Relaxed structures: BiTeI on ZnPS3

In the stack, the two sheets are strained by up to about 3% to share a cell.

The stack (Bi7I7P8S24Te7Zn8), relaxed in r2SCAN+rVV10:
61
Lattice="11.7053 0 0 -5.8526 10.1371 0 0 0 24.5865" pbc="T T F"
S 1.946 0.001 6.988
S 7.801 0 6.984
S 4.875 1.688 6.98
S 10.728 1.69 6.987
S 1.947 3.383 6.984
S 7.804 3.383 6.983
S -0.98 5.07 6.989
S 4.871 5.072 6.984
S -3.903 6.759 6.985
S 1.948 6.759 6.988
S -0.977 8.449 6.987
S 4.875 8.45 6.988
P 5.851 0.002 7.498
P 11.703 0.001 7.506
P 2.923 5.07 7.502
P 8.776 5.071 7.503
Zn 2.925 1.691 8.596
Zn 8.778 1.69 8.598
Zn -0.001 3.38 8.601
Zn 5.851 3.38 8.593
Zn -0.002 6.759 8.601
Zn 5.851 6.759 8.6
Zn -2.928 8.448 8.6
Zn 2.925 8.449 8.6
P 5.852 0.003 9.691
P 11.701 0.002 9.705
P 2.921 5.069 9.698
P 8.773 5.072 9.7
S 3.905 0.004 10.211
S 9.751 0.006 10.22
S 0.976 1.689 10.218
S 6.825 1.699 10.191
S 3.9 3.373 10.192
S 9.746 3.383 10.219
S 0.974 5.065 10.223
S 6.817 5.068 10.202
S -1.956 6.759 10.222
S 3.898 6.754 10.221
S 6.825 8.45 10.222
S 0.976 8.455 10.219
I 7.002 1.125 13.837
I -0.526 2.582 13.823
I 3.651 4.041 13.836
I 7.845 5.484 13.829
I 0.309 6.926 13.822
I 4.493 8.377 13.821
I -3.043 9.823 13.828
Bi 0.312 0.169 15.875
Bi 4.49 1.615 15.883
Bi 8.675 3.066 15.88
Bi 1.147 4.516 15.878
Bi 5.323 5.965 15.88
Bi -2.199 7.408 15.876
Bi 1.981 8.861 15.877
Te 9.506 0.653 17.556
Te 1.983 2.101 17.556
Te 6.162 3.549 17.555
Te -1.363 4.997 17.557
Te 2.82 6.444 17.556
Te 7 7.894 17.556
Te -0.525 9.343 17.556
